Relaxed structures from a DFT study of AlF2I adsorbed on Al-terminated Al3Ti(110)

They can include metastable forms and reference structures, such as a clean host or a free molecule. Learned potentials proposed many of the starting structures, and made any amorphous part.

A slab (Al67F2ITi18), relaxed in rev-vdW-DF2 with the first 48 atoms held:
88
Lattice="10.842 0 0 -2.7105 12.9145 0 0 0 25" pbc="T T F"
Al 1.355 2.152 6
Al 4.066 2.152 6
Al 6.776 2.152 6
Al 9.487 2.152 6
Al -1.355 6.457 6
Al 1.355 6.457 6
Al 4.066 6.457 6
Al 6.776 6.457 6
Al -1.355 10.762 6
Al 1.355 10.762 6
Al 4.066 10.762 6
Al 6.776 10.762 6
Al 0 0 7.355
Ti 2.711 0 7.355
Al 5.421 0 7.355
Ti 8.132 0 7.355
Ti 0 4.305 7.355
Al 2.71 4.305 7.355
Ti 5.421 4.305 7.355
Al 8.132 4.305 7.355
Al 0 8.61 7.355
Ti 2.711 8.61 7.355
Al 5.421 8.61 7.355
Ti 8.131 8.61 7.355
Al 1.355 2.152 8.71
Al 4.066 2.152 8.71
Al 6.776 2.152 8.71
Al 9.487 2.152 8.71
Al -1.355 6.457 8.71
Al 1.355 6.457 8.71
Al 4.066 6.457 8.71
Al 6.776 6.457 8.71
Al -1.355 10.762 8.71
Al 1.355 10.762 8.71
Al 4.066 10.762 8.71
Al 6.776 10.762 8.71
Ti 0 0 10.066
Al 2.711 0 10.066
Ti 5.421 0 10.066
Al 8.132 0 10.066
Al 0 4.305 10.066
Ti 2.71 4.305 10.066
Al 5.421 4.305 10.066
Ti 8.132 4.305 10.066
Ti 0 8.61 10.066
Al 2.711 8.61 10.066
Ti 5.421 8.61 10.066
Al 8.131 8.61 10.066
Al 4.06 2.148 11.433
Al 1.352 2.156 11.38
Al 6.772 2.153 11.389
Al 9.483 2.158 11.403
Al -1.351 6.461 11.409
Al 1.359 6.459 11.413
Al 4.067 6.454 11.414
Al 6.779 6.455 11.412
Al -1.359 10.759 11.382
Al 1.35 10.767 11.431
Al 4.062 10.76 11.388
Al 6.773 10.757 11.405
Ti 2.681 0 12.757
Ti 8.123 0.001 12.765
Ti 0.003 4.302 12.785
Ti 5.428 4.285 12.799
Ti 2.717 8.627 12.798
Ti 8.135 8.616 12.784
Al 5.41 0.001 12.915
Al 10.808 -0.001 12.899
Al 2.716 4.267 13.018
Al 8.141 4.315 12.964
Al 0.007 8.65 13.015
Al 5.429 8.599 12.966
Al 1.317 2.119 14.007
Al 6.811 2.156 14.03
Al -1.395 10.795 14.008
Al 4.101 10.758 14.029
Al 9.486 2.14 14.059
Al -1.346 6.46 14.062
Al 1.363 6.464 14.065
Al 4.067 6.453 14.068
Al 6.778 6.454 14.068
Al 6.774 10.774 14.062
Al 4.113 2.145 14.184
Al 1.401 10.772 14.181
Al 2.854 0.001 15.474
F 3.968 1.396 15.937
F 1.253 11.516 15.936
I 1.026 0.01 17.262

A slab (Al67F2ITi18), relaxed in rev-vdW-DF2 with the first 48 atoms held:
88
Lattice="10.842 0 0 -2.7105 12.9145 0 0 0 25" pbc="T T F"
Al 1.355 2.152 6
Al 4.066 2.152 6
Al 6.776 2.152 6
Al 9.487 2.152 6
Al -1.355 6.457 6
Al 1.355 6.457 6
Al 4.066 6.457 6
Al 6.776 6.457 6
Al -1.355 10.762 6
Al 1.355 10.762 6
Al 4.066 10.762 6
Al 6.776 10.762 6
Al 0 0 7.355
Ti 2.711 0 7.355
Al 5.421 0 7.355
Ti 8.132 0 7.355
Ti 0 4.305 7.355
Al 2.71 4.305 7.355
Ti 5.421 4.305 7.355
Al 8.132 4.305 7.355
Al 0 8.61 7.355
Ti 2.711 8.61 7.355
Al 5.421 8.61 7.355
Ti 8.131 8.61 7.355
Al 1.355 2.152 8.71
Al 4.066 2.152 8.71
Al 6.776 2.152 8.71
Al 9.487 2.152 8.71
Al -1.355 6.457 8.71
Al 1.355 6.457 8.71
Al 4.066 6.457 8.71
Al 6.776 6.457 8.71
Al -1.355 10.762 8.71
Al 1.355 10.762 8.71
Al 4.066 10.762 8.71
Al 6.776 10.762 8.71
Ti 0 0 10.066
Al 2.711 0 10.066
Ti 5.421 0 10.066
Al 8.132 0 10.066
Al 0 4.305 10.066
Ti 2.71 4.305 10.066
Al 5.421 4.305 10.066
Ti 8.132 4.305 10.066
Ti 0 8.61 10.066
Al 2.711 8.61 10.066
Ti 5.421 8.61 10.066
Al 8.131 8.61 10.066
Al 1.355 2.155 11.409
Al 4.066 2.156 11.404
Al 6.778 2.157 11.4
Al 9.487 2.156 11.385
Al 1.356 6.454 11.409
Al 4.066 6.46 11.411
Al 6.774 6.459 11.413
Al 9.485 6.453 11.41
Al -1.354 10.755 11.386
Al 1.354 10.758 11.384
Al 4.063 10.765 11.41
Al 6.776 10.764 11.414
Ti 8.132 0 12.759
Ti 0.001 4.297 12.786
Ti 5.418 4.301 12.788
Ti 2.702 8.616 12.781
Ti 8.134 8.616 12.789
Ti 0.002 12.911 12.768
Al -0.005 8.582 12.949
Al -2.694 12.889 12.91
Al 2.701 12.897 12.93
Al 2.709 4.306 12.973
Al 8.129 4.279 12.996
Al 5.423 8.665 13.029
Al 9.51 2.125 14.022
Al -1.326 10.748 14.023
Al 1.315 10.743 14.017
Al 1.36 2.139 14.062
Al 4.059 2.145 14.056
Al 6.762 2.137 14.086
Al 1.356 6.457 14.065
Al 4.066 6.463 14.061
Al 6.774 6.459 14.065
Al 9.479 6.455 14.065
Al 3.979 10.731 14.129
Al 6.852 10.778 14.146
Al 5.359 12.694 15.428
F 4.112 11.413 15.901
F 6.692 11.537 15.928
I 7.682 1.662 17.181

A slab (Al67F2ITi18), relaxed in rev-vdW-DF2 with the first 48 atoms held:
88
Lattice="10.842 0 0 -2.7105 12.9145 0 0 0 25" pbc="T T F"
Al 1.355 2.152 6
Al 4.066 2.152 6
Al 6.776 2.152 6
Al 9.487 2.152 6
Al -1.355 6.457 6
Al 1.355 6.457 6
Al 4.066 6.457 6
Al 6.776 6.457 6
Al -1.355 10.762 6
Al 1.355 10.762 6
Al 4.066 10.762 6
Al 6.776 10.762 6
Al 0 0 7.355
Ti 2.711 0 7.355
Al 5.421 0 7.355
Ti 8.132 0 7.355
Ti 0 4.305 7.355
Al 2.71 4.305 7.355
Ti 5.421 4.305 7.355
Al 8.132 4.305 7.355
Al 0 8.61 7.355
Ti 2.711 8.61 7.355
Al 5.421 8.61 7.355
Ti 8.131 8.61 7.355
Al 1.355 2.152 8.71
Al 4.066 2.152 8.71
Al 6.776 2.152 8.71
Al 9.487 2.152 8.71
Al -1.355 6.457 8.71
Al 1.355 6.457 8.71
Al 4.066 6.457 8.71
Al 6.776 6.457 8.71
Al -1.355 10.762 8.71
Al 1.355 10.762 8.71
Al 4.066 10.762 8.71
Al 6.776 10.762 8.71
Ti 0 0 10.066
Al 2.711 0 10.066
Ti 5.421 0 10.066
Al 8.132 0 10.066
Al 0 4.305 10.066
Ti 2.71 4.305 10.066
Al 5.421 4.305 10.066
Ti 8.132 4.305 10.066
Ti 0 8.61 10.066
Al 2.711 8.61 10.066
Ti 5.421 8.61 10.066
Al 8.131 8.61 10.066
Al 6.776 2.147 11.409
Al 9.489 2.15 11.411
Al 1.356 2.156 11.411
Al 4.064 2.154 11.411
Al 1.354 6.46 11.416
Al 4.068 6.461 11.408
Al 6.778 6.452 11.382
Al 9.486 6.451 11.388
Al -1.355 10.765 11.406
Al 1.355 10.765 11.383
Al 4.065 10.767 11.402
Al 6.776 10.766 11.406
Ti -0.004 4.314 12.789
Ti 5.428 4.309 12.782
Ti 2.711 8.61 12.76
Ti 8.129 8.607 12.767
Ti -0.001 12.912 12.786
Ti 5.424 12.905 12.788
Al -0.016 8.582 12.909
Al 5.431 8.593 12.928
Al 0.002 0.002 12.972
Al 8.133 4.276 12.951
Al 2.709 4.361 13.029
Al 2.712 12.888 12.997
Al 6.816 6.44 14.016
Al 9.457 6.442 14.026
Al 1.333 10.734 14.021
Al 6.772 2.148 14.065
Al 1.359 2.159 14.062
Al 4.068 2.157 14.062
Al 9.49 2.151 14.067
Al 4.151 6.431 14.126
Al 1.278 6.472 14.149
Al 4.08 10.746 14.086
Al -1.36 10.751 14.059
Al 6.783 10.754 14.058
Al 2.772 8.393 15.428
F 4.021 7.112 15.899
F 1.442 7.231 15.926
I 3.133 10.276 17.186

A slab (Al67F2ITi18), relaxed in rev-vdW-DF2 with the first 48 atoms held:
88
Lattice="10.842 0 0 -2.7105 12.9145 0 0 0 25" pbc="T T F"
Al 1.355 2.152 6
Al 4.066 2.152 6
Al 6.776 2.152 6
Al 9.487 2.152 6
Al -1.355 6.457 6
Al 1.355 6.457 6
Al 4.066 6.457 6
Al 6.776 6.457 6
Al -1.355 10.762 6
Al 1.355 10.762 6
Al 4.066 10.762 6
Al 6.776 10.762 6
Al 0 0 7.355
Ti 2.711 0 7.355
Al 5.421 0 7.355
Ti 8.132 0 7.355
Ti 0 4.305 7.355
Al 2.71 4.305 7.355
Ti 5.421 4.305 7.355
Al 8.132 4.305 7.355
Al 0 8.61 7.355
Ti 2.711 8.61 7.355
Al 5.421 8.61 7.355
Ti 8.131 8.61 7.355
Al 1.355 2.152 8.71
Al 4.066 2.152 8.71
Al 6.776 2.152 8.71
Al 9.487 2.152 8.71
Al -1.355 6.457 8.71
Al 1.355 6.457 8.71
Al 4.066 6.457 8.71
Al 6.776 6.457 8.71
Al -1.355 10.762 8.71
Al 1.355 10.762 8.71
Al 4.066 10.762 8.71
Al 6.776 10.762 8.71
Ti 0 0 10.066
Al 2.711 0 10.066
Ti 5.421 0 10.066
Al 8.132 0 10.066
Al 0 4.305 10.066
Ti 2.71 4.305 10.066
Al 5.421 4.305 10.066
Ti 8.132 4.305 10.066
Ti 0 8.61 10.066
Al 2.711 8.61 10.066
Ti 5.421 8.61 10.066
Al 8.131 8.61 10.066
Al 6.772 2.149 11.409
Al 1.353 2.156 11.414
Al 4.062 2.151 11.413
Al 9.484 2.154 11.412
Al -1.351 6.456 11.39
Al 1.361 6.461 11.433
Al 4.069 6.454 11.379
Al 6.78 6.452 11.402
Al -1.352 10.764 11.388
Al 1.361 10.757 11.431
Al 4.069 10.765 11.381
Al 6.78 10.768 11.405
Ti -0.007 4.325 12.799
Ti 5.418 4.308 12.785
Ti 2.74 8.61 12.756
Ti 8.14 8.609 12.765
Ti -0.006 12.898 12.799
Ti 5.418 12.908 12.784
Al 0.011 8.609 12.916
Al 5.455 8.611 12.899
Al 10.834 0.011 12.966
Al 2.705 4.342 13.017
Al 8.123 4.295 12.964
Al 2.704 12.875 13.014
Al 4.104 6.491 14.006
Al 9.452 6.454 14.03
Al 4.106 10.73 14.007
Al -1.39 10.766 14.029
Al 4.058 2.146 14.065
Al 1.355 2.157 14.068
Al 6.767 2.15 14.062
Al 9.485 2.155 14.068
Al 6.778 6.47 14.059
Al 6.779 10.75 14.062
Al 1.309 6.465 14.185
Al 1.31 10.751 14.181
Al 2.571 8.609 15.474
F 1.458 7.213 15.937
F 1.461 10.008 15.937
I 4.407 8.601 17.255
